Relaxed structures from a DFT study of these cases:
- the reaction O-H* + MoOCl4 → O-MoOCl3* + HCl at a full inhibitor layer of bis(dimethylamino)dimethylsilane (bound by SiMe2(NMe2)2 + H* → SiC4H12N* + C2H7N; 2.1 per nm²), less one molecule per cell, on amorphous SiO2 with 4.1 OH per nm²
- MoOCl4 adsorbed on a full inhibitor layer of bis(dimethylamino)dimethylsilane (bound by SiMe2(NMe2)2 + H* → SiC4H12N* + C2H7N; 2.1 per nm²), less one molecule per cell, on amorphous SiO2 with 4.1 OH per nm²
- the reaction O-[C4H12NSi]* + MoOCl4 → O-MoCl4(O[C4H12NSi])* at a full inhibitor layer of bis(dimethylamino)dimethylsilane (bound by SiMe2(NMe2)2 + H* → SiC4H12N* + C2H7N; 2.1 per nm²), less one molecule per cell, on amorphous SiO2 with 4.1 OH per nm²
- the reaction O-[C4H12NSi]* + MoOCl4 → O-MoCl4(O[C4H12NSi])* at a full inhibitor layer of bis(dimethylamino)dimethylsilane (bound by SiMe2(NMe2)2 + H* → SiC4H12N* + C2H7N; 2.1 per nm²) on amorphous SiO2 with 4.1 OH per nm²
- the reaction O-H* + MoOCl4 → O-MoOCl3* + HCl at a full inhibitor layer of bis(dimethylamino)dimethylsilane (bound by SiMe2(NMe2)2 + H* → SiC4H12N* + C2H7N; 2.1 per nm²) on amorphous SiO2 with 4.1 OH per nm²
- MoOCl4 adsorbed on a full inhibitor layer of bis(dimethylamino)dimethylsilane (bound by SiMe2(NMe2)2 + H* → SiC4H12N* + C2H7N; 2.1 per nm²) on amorphous SiO2 with 4.1 OH per nm²

They can include metastable forms and reference structures, such as a clean host or a free molecule. Learned potentials proposed many of the starting structures, and made any amorphous part.

A slab (C8Cl4H34MoN2O61Si31), relaxed in r2SCAN+rVV10 with the first 34 atoms held:
141
Lattice="12.0481 0 0 -0.1842 12.0409 0 0 0 27.5" pbc="T T F"
H 6.495 8.504 6
H 1.397 2.37 6.221
H 5.891 4.253 6.189
H 11.44 11.547 6.235
O 0.269 11.591 6.618
O 0.771 2.226 6.933
O 8.161 3.645 7.092
H 10.633 4.226 7.212
Si 6.606 3.958 7.436
Si 6.571 8.685 7.449
Si 0.771 0.764 7.654
O 7.192 10.182 7.743
H 2.94 4.14 7.884
Si 9.444 3.98 8.027
O 5.941 2.668 8.148
O 7.549 7.546 8.092
O 5.076 8.57 8.086
O 2.237 0.405 8.21
O 6.488 5.182 8.481
O 9.145 0.083 8.704
O 11.695 0.874 8.784
O 9.067 5.368 8.81
O 3.884 10.753 8.875
O 9.703 2.679 8.951
Si 7.654 6.183 8.968
Si 7.948 10.878 9
Si 3.326 0.06 9.347
Si 10.2 1.178 9.301
Si 4.285 9.267 9.312
O 8.806 9.659 9.647
O 2.968 8.441 9.835
O 6.863 11.426 10.101
O 5.329 9.28 10.562
O 2.308 11.819 10.685
Si 3.014 4.309 9.342
O 2.984 5.9 9.519
O 4.474 1.167 9.665
Si 5.372 2.517 9.671
O 4.391 3.752 9.988
O 1.807 3.61 10.173
O 7.319 6.462 10.521
Si 2.824 7.042 10.623
O 6.564 2.632 10.793
O 10.361 1.079 10.898
Si 9.215 9.473 11.203
O 1.398 6.807 11.38
O 10.714 9.997 11.389
O 11.764 3.256 11.607
O 4.116 7.062 11.622
Si 1.335 3.336 11.701
O 9.026 7.965 11.738
Si 7.12 11.49 11.703
O 9.102 3.157 11.848
Si 10.512 2.3 11.947
Si 4.971 8.423 11.93
O 7.997 0.857 12.02
Si 7.633 2.423 12.001
Si 7.67 7.095 11.96
Si 2.026 0.323 12.13
O 8.185 10.35 12.094
O 2.023 1.954 12.226
O 0.317 11.896 12.305
O 6.42 7.99 12.504
O 1.729 4.594 12.682
Si 11.472 10.613 12.678
O 5.887 11.358 12.737
Si 1.194 6.131 12.861
O 4.006 9.31 12.871
O 7.958 5.96 13.055
O 0.434 9.425 13.11
O 2.77 11.672 13.261
O 10.77 1.751 13.429
O 7.141 2.767 13.502
H 9.446 3.934 13.628
O 11.778 6.054 13.593
O 10.333 11.154 13.713
O 1.955 7.228 13.805
Si 3.397 10.344 13.963
Si 1.179 8.595 14.289
H 7.95 10.238 14.316
Si 5.991 11.322 14.395
Si 10.33 0.569 14.461
O 9.418 4.323 14.512
Si 8.587 5.721 14.53
O 8.806 0.986 14.833
Si 7.442 1.889 14.872
O 9.647 6.913 14.881
H 5.757 8.001 14.905
O 2.293 9.591 14.883
O 7.167 10.323 14.871
O 6.277 0.777 14.968
H 4.62 6.65 15.01
Si 11.243 6.72 15.01
O 4.585 10.772 14.95
H 1.235 2.2 15.15
H -0.018 3.449 15.198
O -0.045 8.133 15.233
H 1.673 3.885 15.476
C 5.22 7.349 15.597
O 11.302 0.405 15.714
C 0.916 3.116 15.653
O 7.461 5.624 15.665
H 7.399 3.796 16.052
O 7.341 2.833 16.163
H 4.542 7.977 16.178
O 11.571 5.864 16.368
H 11.351 0.983 16.516
H 4.271 4.822 16.474
H 10.107 3.175 16.718
Si 6.477 6.541 16.687
H 7.893 8.521 16.821
Cl 2.148 6.895 17.236
H 9.409 1.651 17.282
H 5.09 3.512 17.345
C 4.711 4.54 17.432
Si 0.786 2.811 17.473
C 7.553 7.775 17.544
C 10.054 2.486 17.562
H 3.165 2.327 17.734
N 5.766 5.458 17.807
H 2.204 0.863 17.892
N 11.386 1.978 17.912
H 8.439 7.322 17.993
O 0.733 4.361 18.147
C 2.249 1.921 18.163
H 3.909 4.551 18.183
Mo 0.163 6.093 18.153
Cl 11.318 8.24 18.18
H 7.001 8.301 18.326
H 9.591 3.002 18.403
H 10.627 0.283 18.884
H 6.903 4.121 18.993
C 11.327 1.101 19.081
C 6.401 5.098 19.059
H 2.32 1.999 19.249
Cl 10.229 5.431 19.179
H 0.253 0.667 19.293
H 7.141 5.843 19.346
H 5.654 5.034 19.859
H 10.979 1.642 19.967
Cl 1.123 6.476 20.215

A slab (C8Cl4H34MoN2O61Si31), relaxed in r2SCAN+rVV10 with the first 34 atoms held:
141
Lattice="12.0481 0 0 -0.1842 12.0409 0 0 0 27.5" pbc="T T F"
H 6.495 8.504 6
H 1.397 2.37 6.221
H 5.891 4.253 6.189
H 11.44 11.547 6.235
O 0.269 11.591 6.618
O 0.771 2.226 6.933
O 8.161 3.645 7.092
H 10.633 4.226 7.212
Si 6.606 3.958 7.436
Si 6.571 8.685 7.449
Si 0.771 0.764 7.654
O 7.192 10.182 7.743
H 2.94 4.14 7.884
Si 9.444 3.98 8.027
O 5.941 2.668 8.148
O 7.549 7.546 8.092
O 5.076 8.57 8.086
O 2.237 0.405 8.21
O 6.488 5.182 8.481
O 9.145 0.083 8.704
O 11.695 0.874 8.784
O 9.067 5.368 8.81
O 3.884 10.753 8.875
O 9.703 2.679 8.951
Si 7.654 6.183 8.968
Si 7.948 10.878 9
Si 3.326 0.06 9.347
Si 10.2 1.178 9.301
Si 4.285 9.267 9.312
O 8.806 9.659 9.647
O 2.968 8.441 9.835
O 6.863 11.426 10.101
O 5.329 9.28 10.562
O 2.308 11.819 10.685
Si 3.015 4.309 9.342
O 2.985 5.901 9.518
O 4.474 1.167 9.665
Si 5.372 2.517 9.67
O 4.391 3.752 9.988
O 1.808 3.612 10.174
O 7.319 6.463 10.521
Si 2.825 7.042 10.624
O 6.565 2.632 10.791
O 10.361 1.079 10.898
Si 9.215 9.474 11.204
O 1.399 6.805 11.38
O 10.714 10 11.391
O 11.765 3.255 11.607
O 4.116 7.062 11.622
Si 1.336 3.336 11.702
O 9.027 7.966 11.737
Si 7.119 11.49 11.703
O 9.103 3.157 11.848
Si 10.513 2.3 11.948
Si 4.972 8.424 11.931
O 7.997 0.858 12.02
Si 7.634 2.424 11.999
Si 7.671 7.096 11.959
Si 2.027 0.323 12.131
O 8.185 10.35 12.094
O 2.025 1.954 12.226
O 0.317 11.896 12.306
O 6.421 7.991 12.504
O 1.73 4.593 12.684
Si 11.472 10.615 12.68
O 5.887 11.358 12.736
Si 1.195 6.13 12.863
O 4.006 9.309 12.871
O 7.96 5.96 13.052
O 0.433 9.425 13.112
O 2.77 11.672 13.261
O 10.772 1.752 13.43
O 7.138 2.769 13.499
H 9.447 3.934 13.622
O 11.78 6.051 13.595
O 10.335 11.157 13.717
O 1.955 7.228 13.806
Si 3.397 10.344 13.963
Si 1.179 8.595 14.29
H 7.946 10.235 14.311
Si 5.99 11.324 14.394
Si 10.327 0.573 14.463
O 9.42 4.322 14.507
Si 8.589 5.72 14.527
O 8.802 0.99 14.829
Si 7.438 1.892 14.869
H 4.672 6.685 14.925
O 9.648 6.911 14.883
H 5.788 8.057 14.94
O 2.292 9.591 14.883
O 7.168 10.327 14.872
O 6.273 0.779 14.965
Si 11.244 6.718 15.012
O 4.585 10.772 14.95
H 1.275 2.164 15.198
H 0.038 3.429 15.208
O -0.044 8.131 15.234
H 1.728 3.848 15.513
C 5.232 7.362 15.573
O 11.295 0.411 15.721
C 0.959 3.09 15.684
O 7.462 5.619 15.659
H 7.39 3.799 16.049
O 7.333 2.835 16.16
H 4.518 7.948 16.154
H 4.229 4.853 16.342
O 11.574 5.86 16.37
H 11.339 0.992 16.519
H 10.125 3.192 16.671
Si 6.453 6.514 16.675
H 7.896 8.466 16.897
H 9.402 1.681 17.24
H 4.98 3.493 17.197
Cl 2.135 6.924 17.24
C 4.63 4.53 17.303
C 10.044 2.517 17.524
Si 0.784 2.81 17.506
C 7.515 7.715 17.594
N 5.7 5.402 17.736
H 3.147 2.277 17.832
N 11.36 2.007 17.921
H 2.146 0.843 18.015
H 3.805 4.545 18.029
H 8.375 7.241 18.07
O 0.746 4.373 18.153
Mo 0.16 6.099 18.156
Cl 11.274 8.229 18.175
C 2.211 1.908 18.251
H 9.559 3.049 18.342
H 6.942 8.24 18.363
H 10.576 0.315 18.877
H 6.746 3.986 18.912
C 6.292 4.984 18.992
C 11.257 1.143 19.096
Cl 10.243 5.41 19.201
H 2.259 2.02 19.335
H 7.062 5.686 19.309
H 0.177 0.724 19.36
H 5.528 4.941 19.778
H 10.861 1.692 19.957
Cl 1.121 6.507 20.213
